Relaxed structures from a DFT study of CH3CH2C(O)CHCHCHCH adsorbed on Ni(111)

They can include metastable forms and reference structures, such as a clean host or a free molecule. Learned potentials proposed many of the starting structures, and made any amorphous part.

A slab (C7H9Ni64O, net moment 38.2 μB), relaxed in rev-vdW-DF2 with the first 32 atoms held:
81
Lattice="9.8909 0 0 -4.9455 8.5658 0 0 0 25" pbc="T T F"
Ni 0 0 6
Ni 2.473 0 6
Ni 4.946 0 6
Ni 7.418 0 6
Ni -1.236 2.141 6
Ni 1.236 2.141 6
Ni 3.709 2.141 6
Ni 6.182 2.141 6
Ni -2.473 4.283 6
Ni 0 4.283 6
Ni 2.473 4.283 6
Ni 4.946 4.283 6
Ni -3.709 6.424 6
Ni -1.236 6.424 6
Ni 1.236 6.424 6
Ni 3.709 6.424 6
Ni 0 1.428 8.019
Ni 2.473 1.428 8.019
Ni 4.946 1.428 8.019
Ni 7.418 1.428 8.019
Ni -1.236 3.569 8.019
Ni 1.236 3.569 8.019
Ni 3.709 3.569 8.019
Ni 6.182 3.569 8.019
Ni -2.473 5.71 8.019
Ni 0 5.71 8.019
Ni 2.473 5.71 8.019
Ni 4.946 5.71 8.019
Ni -3.709 7.852 8.019
Ni -1.236 7.852 8.019
Ni 1.236 7.852 8.019
Ni 3.709 7.852 8.019
Ni 1.239 0.708 10.027
Ni 3.732 0.707 10.039
Ni 6.195 0.708 10.037
Ni 8.649 0.697 10.046
Ni 0.008 2.851 10.024
Ni 2.481 2.857 10.025
Ni 4.951 2.868 10.04
Ni 7.425 2.855 10.026
Ni -1.232 4.991 10.025
Ni 1.246 5.005 10.03
Ni 3.717 5.004 10.029
Ni 6.178 4.993 10.046
Ni -2.479 7.13 10.047
Ni 0.009 7.141 10.019
Ni 2.478 7.135 10.033
Ni 4.96 7.127 10.046
Ni 0.042 0.02 12.018
Ni 2.491 0.017 12.017
Ni 1.25 2.141 12.028
Ni 3.712 2.133 12.024
Ni -1.208 2.153 12.016
Ni 6.185 2.167 12.003
Ni -2.45 4.264 12.031
Ni 0.008 4.262 12.021
Ni 2.455 4.267 12.009
Ni -1.229 6.408 11.995
Ni 3.723 6.422 12.042
Ni 4.948 0.004 12.081
Ni 7.443 0.046 12.118
Ni 4.911 4.263 12.127
Ni -3.643 6.423 12.114
Ni 1.185 6.392 12.076
C 1.3 7.677 13.459
O 6.17 5.601 13.888
C 3.764 5.688 13.928
C 3.751 7.139 13.951
H 0.422 8.13 13.995
C 5.03 4.962 14.107
C 2.557 7.963 14.073
H 6.44 2.431 14.278
H 2.859 5.16 14.258
H 4.681 7.607 14.305
H 7.561 0.213 14.809
H 4.15 3.216 14.983
C 5.037 3.851 15.144
C 6.306 3.016 15.21
H 7.199 3.646 15.329
H 6.257 2.305 16.047
H 4.882 4.356 16.119

A slab (C7H9Ni64O, net moment 38.4 μB), relaxed in rev-vdW-DF2 with the first 32 atoms held:
81
Lattice="9.8909 0 0 -4.9455 8.5658 0 0 0 25" pbc="T T F"
Ni 0 0 6
Ni 2.473 0 6
Ni 4.946 0 6
Ni 7.418 0 6
Ni -1.236 2.141 6
Ni 1.236 2.141 6
Ni 3.709 2.141 6
Ni 6.182 2.141 6
Ni -2.473 4.283 6
Ni 0 4.283 6
Ni 2.473 4.283 6
Ni 4.946 4.283 6
Ni -3.709 6.424 6
Ni -1.236 6.424 6
Ni 1.236 6.424 6
Ni 3.709 6.424 6
Ni 0 1.428 8.019
Ni 2.473 1.428 8.019
Ni 4.946 1.428 8.019
Ni 7.418 1.428 8.019
Ni -1.236 3.569 8.019
Ni 1.236 3.569 8.019
Ni 3.709 3.569 8.019
Ni 6.182 3.569 8.019
Ni -2.473 5.71 8.019
Ni 0 5.71 8.019
Ni 2.473 5.71 8.019
Ni 4.946 5.71 8.019
Ni -3.709 7.852 8.019
Ni -1.236 7.852 8.019
Ni 1.236 7.852 8.019
Ni 3.709 7.852 8.019
Ni 1.249 0.736 10.037
Ni 3.725 0.706 10.031
Ni 6.184 0.699 10.041
Ni 8.659 0.703 10.033
Ni 4.967 2.841 10.049
Ni 7.414 2.843 10.041
Ni 0.011 2.857 10.021
Ni 2.484 2.864 10.04
Ni -1.223 4.984 10.034
Ni 1.243 4.994 10.036
Ni 3.705 4.983 10.049
Ni 6.189 4.992 10.026
Ni -2.463 7.135 10.023
Ni 0.012 7.125 10.019
Ni 2.482 7.139 10.036
Ni 4.95 7.133 10.027
Ni -1.218 2.141 11.99
Ni 3.728 2.122 12.004
Ni 4.984 4.266 12.028
Ni 7.411 4.272 12.026
Ni -3.697 6.415 12.027
Ni -1.264 6.395 12.004
Ni 1.248 6.44 12.04
Ni 3.762 6.43 12.016
Ni -4.905 8.563 12.014
Ni -2.485 8.562 12.018
Ni 7.487 0.027 12.065
Ni 1.252 2.147 12.086
Ni 6.186 2.107 12.118
Ni -0.042 4.257 12.089
Ni 2.534 4.282 12.129
Ni -0.063 8.52 12.081
C 1.138 3.78 13.489
O 6.625 0.566 13.741
C 1.892 6.198 13.948
C 0.642 6.937 13.93
H 1.103 2.807 14.042
C 0.575 8.404 14.001
C 2.009 4.748 14.082
H -0.259 6.416 14.278
H 2.771 6.768 14.284
H 4.348 1.505 14.648
H 2.751 4.405 14.818
H -1.357 8.489 14.933
C 4.545 0.469 14.973
C 5.119 0.463 16.399
H 6.067 1.018 16.434
H 0.361 8.001 16.745
H 4.415 0.935 17.098

A slab (C7H9Ni64O, net moment 38.6 μB), relaxed in rev-vdW-DF2 with the first 32 atoms held:
81
Lattice="9.8909 0 0 -4.9455 8.5658 0 0 0 25" pbc="T T F"
Ni 0 0 6
Ni 2.473 0 6
Ni 4.946 0 6
Ni 7.418 0 6
Ni -1.236 2.141 6
Ni 1.236 2.141 6
Ni 3.709 2.141 6
Ni 6.182 2.141 6
Ni -2.473 4.283 6
Ni 0 4.283 6
Ni 2.473 4.283 6
Ni 4.946 4.283 6
Ni -3.709 6.424 6
Ni -1.236 6.424 6
Ni 1.236 6.424 6
Ni 3.709 6.424 6
Ni 0 1.428 8.019
Ni 2.473 1.428 8.019
Ni 4.946 1.428 8.019
Ni 7.418 1.428 8.019
Ni -1.236 3.569 8.019
Ni 1.236 3.569 8.019
Ni 3.709 3.569 8.019
Ni 6.182 3.569 8.019
Ni -2.473 5.71 8.019
Ni 0 5.71 8.019
Ni 2.473 5.71 8.019
Ni 4.946 5.71 8.019
Ni -3.709 7.852 8.019
Ni -1.236 7.852 8.019
Ni 1.236 7.852 8.019
Ni 3.709 7.852 8.019
Ni 1.24 0.71 10.037
Ni 3.698 0.7 10.034
Ni 6.182 0.713 10.014
Ni 8.665 0.708 10.026
Ni 0.005 2.845 10.029
Ni 2.466 2.839 10.041
Ni 7.432 2.85 10.033
Ni 4.947 2.852 10.024
Ni -1.231 5.001 10.04
Ni 1.245 4.989 10.017
Ni 3.713 4.989 10.02
Ni 6.182 5.014 10.046
Ni -0.005 7.129 10.042
Ni 2.485 7.137 10.013
Ni -2.469 7.12 10.068
Ni 4.965 7.139 10.056
Ni 4.969 0.016 12.008
Ni 3.719 2.144 12.022
Ni 6.179 2.138 12.025
Ni 0.03 4.294 11.995
Ni 2.486 4.269 12.027
Ni 4.937 4.262 12.021
Ni 7.409 4.257 11.993
Ni 1.272 6.417 12.005
Ni 3.679 6.385 12.004
Ni -2.431 8.564 12.039
Ni 2.437 8.553 11.998
Ni 1.251 2.172 12.12
Ni 8.639 2.15 12.07
Ni -1.167 6.414 12.12
Ni 4.883 8.531 12.066
Ni 6.17 6.38 12.174
C 0.108 1.467 13.463
C -3.546 7.892 13.771
H -2.544 8.424 13.85
C 0.249 0.174 14.041
H -0.671 2.096 13.976
O -1.191 6.181 14.072
C -3.545 6.507 14.211
C -2.318 5.836 14.555
H 5.443 6.147 14.715
H 4.446 8.374 14.757
H 7.027 3.852 15.024
H -0.314 4.013 15.199
C -2.356 4.69 15.541
C -0.98 4.262 16.038
H 6.869 4.962 16.377
H -0.495 5.069 16.606
H -1.065 3.382 16.691

A slab (C7H9Ni64O, net moment 37.9 μB), relaxed in rev-vdW-DF2 with the first 32 atoms held:
81
Lattice="9.8909 0 0 -4.9455 8.5658 0 0 0 25" pbc="T T F"
Ni 0 0 6
Ni 2.473 0 6
Ni 4.946 0 6
Ni 7.418 0 6
Ni -1.236 2.141 6
Ni 1.236 2.141 6
Ni 3.709 2.141 6
Ni 6.182 2.141 6
Ni -2.473 4.283 6
Ni 0 4.283 6
Ni 2.473 4.283 6
Ni 4.946 4.283 6
Ni -3.709 6.424 6
Ni -1.236 6.424 6
Ni 1.236 6.424 6
Ni 3.709 6.424 6
Ni 0 1.428 8.019
Ni 2.473 1.428 8.019
Ni 4.946 1.428 8.019
Ni 7.418 1.428 8.019
Ni -1.236 3.569 8.019
Ni 1.236 3.569 8.019
Ni 3.709 3.569 8.019
Ni 6.182 3.569 8.019
Ni -2.473 5.71 8.019
Ni 0 5.71 8.019
Ni 2.473 5.71 8.019
Ni 4.946 5.71 8.019
Ni -3.709 7.852 8.019
Ni -1.236 7.852 8.019
Ni 1.236 7.852 8.019
Ni 3.709 7.852 8.019
Ni 1.235 0.71 10.014
Ni 3.713 0.715 10.033
Ni 8.655 0.709 10.013
Ni 0.01 2.858 10.012
Ni 7.419 2.853 10.036
Ni -1.225 4.999 10.027
Ni 1.249 4.999 10.018
Ni 3.727 4.989 10.025
Ni 6.195 4.979 10.032
Ni -2.478 7.121 10.036
Ni 2.473 7.136 10.016
Ni 4.962 7.12 10.042
Ni 6.178 0.725 10.054
Ni 2.504 2.843 10.056
Ni 4.96 2.85 10.059
Ni -0.012 7.159 10.075
Ni -1.176 2.117 12
Ni 1.23 2.132 12.017
Ni 0.067 4.264 12.017
Ni 2.469 4.289 12.014
Ni 1.239 6.424 12.019
Ni 3.675 6.427 12.006
Ni 2.5 8.54 11.997
Ni -2.531 8.557 11.982
Ni 4.936 8.559 12.018
Ni 4.912 0 12.099
Ni 3.666 2.132 12.106
Ni 6.294 2.154 12.131
Ni -2.344 4.26 12.073
Ni 4.918 4.277 12.073
Ni -1.231 6.416 12.089
Ni 6.129 6.413 12.121
C -2.526 5.612 13.432
O 4.447 1.255 13.71
C 6.16 2.979 14.019
C 5.34 4.195 14
C 6.048 5.474 14.005
H -1.792 6.211 14.033
C 5.699 1.622 14.052
H 7.172 3.106 14.422
H 4.378 4.157 14.528
H 1.38 8.18 14.486
H 5.678 6.237 14.706
C 6.444 0.624 14.914
H 7.519 0.864 14.902
C 5.897 0.651 16.349
H 4.825 0.41 16.359
H 6.032 1.643 16.805
H 1.477 8.479 16.973

A slab (C7H9Ni64O, net moment 38 μB), relaxed in rev-vdW-DF2 with the first 32 atoms held:
81
Lattice="9.8909 0 0 -4.9455 8.5658 0 0 0 25" pbc="T T F"
Ni 0 0 6
Ni 2.473 0 6
Ni 4.946 0 6
Ni 7.418 0 6
Ni -1.236 2.141 6
Ni 1.236 2.141 6
Ni 3.709 2.141 6
Ni 6.182 2.141 6
Ni -2.473 4.283 6
Ni 0 4.283 6
Ni 2.473 4.283 6
Ni 4.946 4.283 6
Ni -3.709 6.424 6
Ni -1.236 6.424 6
Ni 1.236 6.424 6
Ni 3.709 6.424 6
Ni 0 1.428 8.019
Ni 2.473 1.428 8.019
Ni 4.946 1.428 8.019
Ni 7.418 1.428 8.019
Ni -1.236 3.569 8.019
Ni 1.236 3.569 8.019
Ni 3.709 3.569 8.019
Ni 6.182 3.569 8.019
Ni -2.473 5.71 8.019
Ni 0 5.71 8.019
Ni 2.473 5.71 8.019
Ni 4.946 5.71 8.019
Ni -3.709 7.852 8.019
Ni -1.236 7.852 8.019
Ni 1.236 7.852 8.019
Ni 3.709 7.852 8.019
Ni 1.243 0.712 10.023
Ni 3.733 0.706 10.046
Ni 6.19 0.709 10.031
Ni 8.651 0.705 10.029
Ni 7.416 2.848 10.03
Ni 0 2.851 10.025
Ni 2.482 2.851 10.026
Ni 4.954 2.861 10.046
Ni -1.244 4.984 10.039
Ni 1.238 5.011 10.038
Ni 3.727 4.983 10.049
Ni 6.193 4.983 10.047
Ni -2.469 7.133 10.026
Ni 0.005 7.142 10.037
Ni 2.474 7.133 10.02
Ni 4.955 7.133 10.022
Ni 0.026 -0.001 12.021
Ni 2.459 0.002 12.017
Ni -1.204 2.116 12.01
Ni 1.239 2.137 12.025
Ni 6.188 2.134 12.04
Ni 3.68 2.151 12.016
Ni 0.014 4.273 12.021
Ni 2.458 4.274 12.017
Ni -3.695 6.436 12.027
Ni -1.25 6.399 12.004
Ni 3.732 6.42 11.995
Ni -2.425 4.248 12.129
Ni 4.923 4.323 12.117
Ni 1.241 6.408 12.084
Ni 2.541 8.519 12.074
Ni -0.042 8.55 12.117
C 1.372 7.963 13.454
C 6.82 2.525 13.921
O 5.691 4.652 13.889
C 5.568 1.79 13.952
H 1.412 6.974 13.99
C 5.447 0.346 14.074
C 6.815 3.984 14.105
H 7.729 2.004 14.25
H 4.701 2.364 14.312
H -1.553 6.454 14.282
H -0.232 8.556 14.811
H -1.132 4.077 14.998
C -2.12 4.54 15.149
C -2.013 6.056 15.208
H -3.002 6.526 15.31
H 7.395 4.163 16.122
H -1.384 6.365 16.056
